Relaxed structures from a DFT study of perovskite SrTiO3; (001) film clamped to the lattice of SrVO3

They can include metastable forms, forms that only their symmetry keeps from distorting, and reference structures, such as a clean host or a free molecule. Many lattices were held, and may come from another functional. Learned potentials proposed many of the starting structures, and made any amorphous part.

A crystal, started in the perovskite structure (SrTiO3), loosely relaxed in PBEsol while clamped as a (001) film:
{"group": "Cmc2_1", "cell": {"a": 7.621, "b": 7.621, "c": 7.987}, "sites": [["O", "4a", 0, 0.2765, 0.739], ["O", "4a", 0, 0.2773, 0.2456], ["O", "8b", 0.2231, 0.0002, 0.2423], ["O", "8b", 0.2468, 0.2502, 0.9922], ["Sr", "4a", 0, 0.0012, 0.5041], ["Sr", "4a", 0, 0.4992, 0.0041], ["Ti", "8b", 0.2498, 0.2499, 0.759]]}

A crystal, started in the perovskite structure (SrTiO3), relaxed in LDA while clamped as a (001) film:
{"group": "I4cm", "cell": {"a": 5.34, "c": 7.873}, "sites": [["O", "4a", 0, 0, 0.4959], ["O", "8c", 0.2135, 0.2865, 0.246], ["Sr", "4b", 0, 0.5, 0.0015], ["Ti", "4a", 0, 0, 0.256]]}
